Relaxed structures from a DFT study of a regular O atom near the interface of amorphous HfO2 on amorphous In2O3

They can include metastable forms and reference structures, such as a clean host or a free molecule. Learned potentials proposed many of the starting structures, and made any amorphous part.

A reaction's end (HHf40In52O158, charge +1), relaxed in HSE06:
251
Lattice="11 0 0 0 11 0 0 0 26.2338" pbc="T T T"
O 10.904 9.498 0.019
H 5.304 8.8 0.089
O 5.989 9.479 0.114
Hf 7.848 8.034 0.248
O 9.635 7.137 0.303
O 10.953 4.523 0.417
In 1.781 5.577 0.436
Hf 5.585 5.57 0.381
O 3.859 6.482 0.483
In 9.801 0.2 0.632
O 1.031 0.875 0.554
O 7.704 0.822 0.733
O 2.666 3.671 0.985
O 2.757 9.833 1.064
In 5.685 0.373 1.405
In 0.719 2.881 1.429
O 3.755 1.325 1.603
O 6.636 7.077 1.619
In 3.443 8.075 1.659
O 8.675 9.323 1.697
O 9.872 1.915 1.922
In 10.726 8.316 1.923
In 7.93 2.837 2.044
O 5.496 4.667 2.148
O 1.575 7.214 2.108
In 2.087 0.203 2.476
O 6.09 2.055 2.616
In 4.187 3.088 2.728
O 8.265 4.7 2.965
O 0.983 4.757 2.953
O 0.251 10.106 3.067
O 5.652 10.238 3.196
O 1.304 1.949 3.298
In 7.441 9.195 3.33
In 6.573 5.891 3.458
O 4.144 7.482 3.493
In 10.113 5.277 3.644
O 10.096 7.387 3.742
In 2.257 6.337 3.928
In 10.221 1.421 3.954
O 8.203 2.02 4.116
O 3.441 4.452 4.223
O 7.202 7.558 4.458
O 2.654 10.534 4.508
In 6.323 0.946 4.566
O 4.355 1.98 4.661
In 1.521 3.553 4.703
O 10.391 3.383 4.777
In 4.159 9.011 4.944
O 7.89 10.438 4.926
In 0.771 9.573 5.063
O 2.181 8.005 5.349
O 6.41 4.978 5.423
In 8.286 3.542 5.594
In 8.958 7.482 5.641
O 10.681 0.432 5.687
O 1.251 5.521 5.651
O 9.227 5.454 5.695
In 4.786 3.694 5.835
In 3.199 0.845 6.147
O 6.666 2.352 6.246
O 5.052 10.627 6.155
O 1.803 2.481 6.438
O 10.329 8.865 6.458
O 4.599 7.879 6.693
In 8.965 10.508 6.666
In 10.733 4.926 7.095
In 2.616 6.697 7.067
O 4.177 5.176 7.244
In 6.014 6.304 7.175
O 7.579 7.822 7.176
O 9.618 3.083 7.44
O 4.191 2.319 7.474
In 0.321 1.538 7.552
O 1.873 10.862 7.612
In 5.986 1.347 7.9
In 5.715 9.306 7.906
O 7.383 10.736 8.06
O 1.574 4.996 8.181
O 10.079 6.45 8.349
O 10.105 0.067 8.387
In 2.965 3.581 8.579
O 7.271 5.114 8.611
O 1.668 7.671 8.606
In 0.366 9.251 8.61
O 4.7 10.925 8.999
In 8.263 7.153 9.094
O 5.96 7.629 9.126
O 1.51 2.129 9.371
In 8.686 3.453 9.361
In 2.664 0.313 9.597
O 6.614 2.348 9.617
O 9.56 8.846 9.704
In 0.697 6.041 9.755
O 10.457 4.312 9.933
In 8.618 10.774 10.005
O 4.052 4.178 10.191
In 6.038 4.457 10.194
O 1.371 9.955 10.44
O 9.317 1.774 10.631
O 6.695 9.977 10.804
In 5.601 0.761 10.866
In 0.36 2.889 11.093
O 7.935 7.28 11.186
In 5.694 7.973 11.181
O 3.632 1.088 11.313
O 7.834 4.231 11.301
O 3.584 7.421 11.282
O 1.656 4.752 11.522
O 0.462 7.158 11.465
O 5.743 5.871 11.737
In 9.69 8.26 11.823
In 2.003 8.588 11.871
In 3.654 5.41 11.956
O 9.042 10.273 12.074
In 8.277 2.56 12.427
O 6.744 1.152 12.496
O 1 1.622 12.734
In 7.691 5.839 12.732
O 10.237 3.684 12.849
In 3.094 2.177 12.997
In 0.236 5.512 12.975
O 4.408 3.707 13.121
O 5.825 8.699 13.177
In 7.213 10.243 13.243
In 10.506 0.013 13.317
O 0.201 9.069 13.296
O 9.509 6.783 13.4
O 3.109 9.105 13.548
O 9.289 1.58 14.006
O 7.191 3.479 14.146
O 1.553 4.021 14.25
O 3.995 6.103 14.168
O 3.671 1.019 14.597
Hf 0.135 2.685 14.594
O 6.752 6.011 14.565
O 0.802 6.502 14.733
Hf 4.513 8.12 14.71
O 8.732 9.294 14.687
Hf 5.398 4.346 14.791
In 2.256 10.455 14.833
O 6.914 0.379 15.148
O 0.526 0.579 15.119
Hf 10.457 8.06 15.12
Hf 2.434 5.544 15.52
Hf 7.95 2.239 15.603
O 9.685 3.662 15.637
O 1.204 8.878 15.734
O 6.159 8.422 15.83
O 3.597 3.894 15.927
O 3.867 9.787 16.084
Hf 4.945 0.648 16.191
O 5.912 2.632 16.254
O 9.252 6.559 16.271
O 3.338 7.229 16.322
Hf 7.165 6.858 16.418
Hf 8.104 10.108 16.479
O 9.157 0.865 16.584
O 0.902 2.481 16.597
O 5.719 5.382 16.684
O 10.059 9.405 16.898
Hf 9.411 4.765 17.277
Hf 0.104 0.8 17.389
O 1.752 5.096 17.373
Hf 2.287 8.57 17.384
O 8.048 3.269 17.456
O 6.27 10.736 17.464
O 3.676 1.209 17.617
Hf 2.585 3.163 17.636
O 7.843 8.401 17.751
O 1.538 10.458 17.883
Hf 6.251 4.018 17.984
O 0.679 7.529 18.145
O 7.658 5.645 18.23
O 4.41 3.485 18.554
O 10.621 4.483 18.79
Hf 9.919 8.641 18.794
O 8.501 10.401 18.817
O 1.516 1.716 18.943
O 10.106 1.573 19.043
Hf 6.593 9.699 19.108
O 3.196 9.081 19.205
Hf 2.94 0.196 19.356
Hf 1.224 5.857 19.358
O 5.858 7.872 19.393
O 2.142 3.929 19.639
O 3.162 6.301 19.583
O 9.079 7.204 19.902
O 4.996 10.779 19.875
Hf 0.254 2.956 20.12
O 6.159 4.487 20.072
Hf 7.169 6.414 20.199
O 10.514 9.901 20.246
Hf 8.975 0.601 20.43
Hf 4.109 3.721 20.515
Hf 4.044 7.702 20.509
O 7.249 1.83 20.604
O 0.533 7.426 20.665
O 3.687 1.748 20.775
O 7.213 10.266 21.052
O 0.3 4.926 21.195
O 1.939 10.781 21.205
O 8.445 5.149 21.293
O 9.624 2.475 21.356
Hf 5.661 0.821 21.481
O 5.502 6.663 21.496
Hf 0.867 9.111 21.717
Hf 7.466 3.516 21.849
Hf 9.928 6.543 21.834
O 1.117 2.491 21.987
O 3.223 4.753 21.995
O 7.837 7.596 22.011
O 5.398 2.884 22.138
O 2.812 8.106 22.055
O 9.355 0.114 22.381
O 10.048 8.519 22.643
O 4.274 10.973 22.666
Hf 2.504 1.119 22.772
Hf 8.074 9.551 22.883
Hf 1.356 4.464 23
O 6.479 4.812 23.205
O 0.708 6.486 23.214
Hf 10.254 1.781 23.282
Hf 6.472 6.845 23.359
O 6.795 0.362 23.507
O 8.256 2.801 23.535
Hf 4.469 4.424 23.63
O 6.156 8.88 23.565
O 0.861 0.601 23.822
O 3.027 2.861 23.807
O 1.171 9.043 23.835
O 9.302 6.242 23.924
O 10.82 3.63 24.008
O 4.56 6.471 23.953
Hf 2.656 7.353 24.017
Hf 5.032 10.392 24.429
O 2.518 5.243 24.517
Hf 10.528 7.847 24.678
O 3.176 0.508 24.818
O 8.608 8.936 24.787
O 3.549 8.989 24.923
O 9.377 1.094 25.02
Hf 7.461 1.748 25.106
In 9.415 4.648 25.267
O 6.886 6.582 25.387
O 4.994 3.944 25.541
Hf 1.742 10.23 25.47
O 5.494 1.123 25.605
O 1.325 7.349 25.639
In 3.576 2.294 25.876
O 7.88 3.544 26.191

A reaction's end (HHf40In52O158, charge +1), relaxed in HSE06:
251
Lattice="11 0 0 0 11 0 0 0 26.2338" pbc="T T T"
O 10.854 9.518 0.006
Hf 7.657 8.265 0.176
O 5.965 9.543 0.184
Hf 5.579 5.435 0.348
O 9.504 7.229 0.312
O 10.909 4.521 0.426
O 0.98 0.926 0.522
In 1.75 5.542 0.478
O 3.842 6.303 0.532
In 9.792 0.237 0.652
O 7.722 0.886 0.754
O 2.667 3.624 0.98
O 2.62 9.923 1.023
In 3.417 8.145 1.235
In 5.716 0.307 1.419
In 0.705 2.881 1.413
O 3.782 1.295 1.637
O 8.623 9.356 1.7
O 6.45 7.184 1.764
In 10.688 8.312 1.877
O 9.871 1.935 1.964
In 7.928 2.844 2.029
O 1.587 7.277 2.008
O 5.636 4.617 2.154
H 5.656 7.543 2.233
In 2.069 0.232 2.488
O 6.119 2.006 2.641
In 4.23 3.074 2.718
O 8.395 4.75 2.822
O 1.057 4.809 2.893
O 0.228 10.13 3.047
O 4.182 7.69 3.174
O 1.316 1.994 3.296
O 5.698 10.248 3.317
In 7.535 9.256 3.415
In 6.747 5.789 3.514
In 10.197 5.311 3.636
In 2.374 6.427 3.775
O 10.143 7.425 3.752
In 10.247 1.494 3.995
O 8.23 2.127 4.156
O 3.523 4.538 4.164
O 7.273 7.546 4.437
O 2.666 10.594 4.509
In 6.351 1 4.602
O 4.361 2.049 4.672
In 1.614 3.619 4.664
O 10.481 3.453 4.815
In 4.24 9.098 4.773
In 0.798 9.573 5.007
O 7.955 10.522 4.964
O 2.276 8.037 5.219
O 6.469 4.981 5.45
O 1.307 5.593 5.569
O 10.719 0.467 5.698
In 8.328 3.554 5.691
O 9.24 5.473 5.653
In 9.024 7.5 5.66
In 4.809 3.739 5.848
In 3.216 0.884 6.155
O 5.085 10.722 6.168
O 6.68 2.385 6.283
O 1.832 2.538 6.419
O 4.666 7.954 6.549
O 10.394 8.898 6.45
In 9.016 10.532 6.703
In 10.798 4.94 7.003
In 2.643 6.75 6.964
O 4.202 5.253 7.207
In 6.031 6.376 7.166
O 7.627 7.862 7.164
In 0.36 1.572 7.543
O 4.208 2.376 7.486
O 9.648 3.125 7.459
O 1.905 10.915 7.635
In 5.991 1.375 7.925
In 5.704 9.364 7.854
O 1.589 5.019 8.133
O 7.407 10.764 8.077
O 10.094 6.438 8.281
O 10.142 0.109 8.405
O 1.691 7.694 8.524
In 2.968 3.616 8.584
O 7.293 5.152 8.609
In 0.417 9.299 8.6
O 4.71 10.964 9.019
In 8.301 7.175 9.067
O 5.939 7.682 9.07
O 1.514 2.17 9.374
In 8.719 3.511 9.384
In 2.68 0.362 9.627
O 6.62 2.381 9.639
In 0.71 6.073 9.694
O 9.593 8.866 9.674
O 10.47 4.371 9.999
In 8.626 10.799 10.005
O 4.064 4.237 10.171
In 6.053 4.48 10.186
O 1.403 9.966 10.433
O 9.325 1.811 10.633
O 6.687 10.004 10.827
In 5.597 0.802 10.895
In 0.366 2.896 11.108
O 7.944 7.31 11.146
In 5.687 8.01 11.142
O 3.628 1.151 11.342
O 7.837 4.26 11.321
O 3.587 7.44 11.261
O 0.477 7.162 11.424
O 1.683 4.746 11.54
O 5.751 5.913 11.711
In 9.709 8.271 11.794
In 2.01 8.596 11.871
In 3.67 5.43 11.958
O 9.052 10.277 12.056
In 8.286 2.584 12.444
O 6.768 1.162 12.508
O 0.977 1.603 12.738
In 7.674 5.891 12.719
O 10.244 3.687 12.875
In 0.236 5.515 12.937
In 3.056 2.233 13.049
O 4.441 3.715 13.113
O 5.831 8.681 13.169
In 7.212 10.237 13.229
O 0.21 9.056 13.283
In 10.493 10.995 13.337
O 9.511 6.797 13.374
O 3.115 9.098 13.55
O 9.286 1.571 14.017
O 7.194 3.456 14.175
O 1.6 3.95 14.239
O 3.984 6.1 14.16
O 3.653 1.018 14.608
Hf 0.131 2.668 14.603
O 6.743 5.997 14.563
O 0.786 6.451 14.725
Hf 4.517 8.109 14.706
O 8.745 9.299 14.67
Hf 5.41 4.324 14.797
In 2.251 10.439 14.837
O 0.518 0.558 15.132
Hf 10.445 8.035 15.113
O 6.903 0.353 15.154
Hf 2.436 5.52 15.517
Hf 7.944 2.206 15.619
O 9.683 3.633 15.659
O 1.193 8.848 15.727
O 6.176 8.412 15.82
O 3.603 3.877 15.936
O 3.864 9.765 16.08
Hf 4.931 0.631 16.197
O 5.905 2.606 16.27
O 9.231 6.532 16.264
O 3.333 7.208 16.32
Hf 7.154 6.834 16.431
Hf 8.082 10.071 16.479
O 9.147 0.824 16.595
O 0.898 2.461 16.607
O 5.715 5.357 16.691
O 10.031 9.345 16.897
Hf 9.394 4.742 17.288
Hf 0.097 0.781 17.397
O 1.751 5.075 17.373
Hf 2.267 8.536 17.387
O 8.037 3.241 17.474
O 6.25 10.711 17.472
O 3.66 1.176 17.629
Hf 2.577 3.141 17.641
O 7.815 8.37 17.766
O 1.518 10.425 17.884
Hf 6.239 3.991 17.997
O 7.643 5.619 18.248
O 0.662 7.5 18.153
O 4.402 3.441 18.569
O 10.612 4.457 18.788
Hf 9.895 8.612 18.806
O 8.476 10.371 18.828
O 10.09 1.546 19.049
O 1.503 1.685 18.953
Hf 6.565 9.676 19.118
O 3.178 9.049 19.206
Hf 2.921 0.16 19.367
Hf 1.207 5.831 19.368
O 5.832 7.846 19.415
O 2.13 3.899 19.639
O 3.142 6.281 19.597
O 9.047 7.185 19.922
O 4.97 10.745 19.905
Hf 0.239 2.928 20.128
O 6.135 4.462 20.09
Hf 7.139 6.394 20.224
O 10.49 9.878 20.252
Hf 8.947 0.587 20.432
Hf 4.088 3.672 20.528
Hf 4.021 7.677 20.531
O 7.213 1.788 20.628
O 0.499 7.402 20.674
O 3.654 1.7 20.819
O 7.181 10.231 21.066
O 0.278 4.898 21.189
O 1.923 10.739 21.216
O 8.412 5.128 21.321
O 9.593 2.462 21.35
Hf 5.628 0.761 21.54
O 5.476 6.638 21.533
Hf 0.825 9.086 21.729
Hf 7.431 3.484 21.851
Hf 9.892 6.523 21.852
O 1.086 2.456 21.998
O 3.192 4.715 21.99
O 7.79 7.571 22.026
O 2.775 8.068 22.07
O 5.368 2.854 22.153
O 9.333 0.097 22.38
O 10.001 8.498 22.657
O 4.276 10.897 22.732
Hf 2.517 1.073 22.779
Hf 8.037 9.538 22.876
Hf 1.31 4.426 23.001
O 0.638 6.44 23.219
Hf 10.225 1.769 23.281
O 6.451 4.77 23.255
Hf 6.461 6.792 23.401
O 6.783 0.298 23.547
O 8.216 2.755 23.522
Hf 4.419 4.394 23.627
O 6.151 8.818 23.651
O 0.843 0.585 23.824
O 2.996 2.819 23.816
O 1.129 9.008 23.84
O 9.203 6.255 23.946
O 10.756 3.63 24.006
O 4.534 6.434 23.982
Hf 2.593 7.307 24.015
O 2.48 5.21 24.502
Hf 5.029 10.281 24.582
Hf 10.455 7.835 24.723
O 3.168 0.451 24.823
O 8.584 9.013 24.799
O 9.363 1.102 25.026
O 3.464 8.889 25.039
Hf 7.426 1.727 25.102
In 9.366 4.668 25.291
Hf 1.647 10.27 25.437
O 4.957 3.875 25.531
O 6.844 6.604 25.502
O 5.474 1.124 25.613
O 1.253 7.281 25.634
In 3.553 2.223 25.889
O 7.801 3.579 26.176
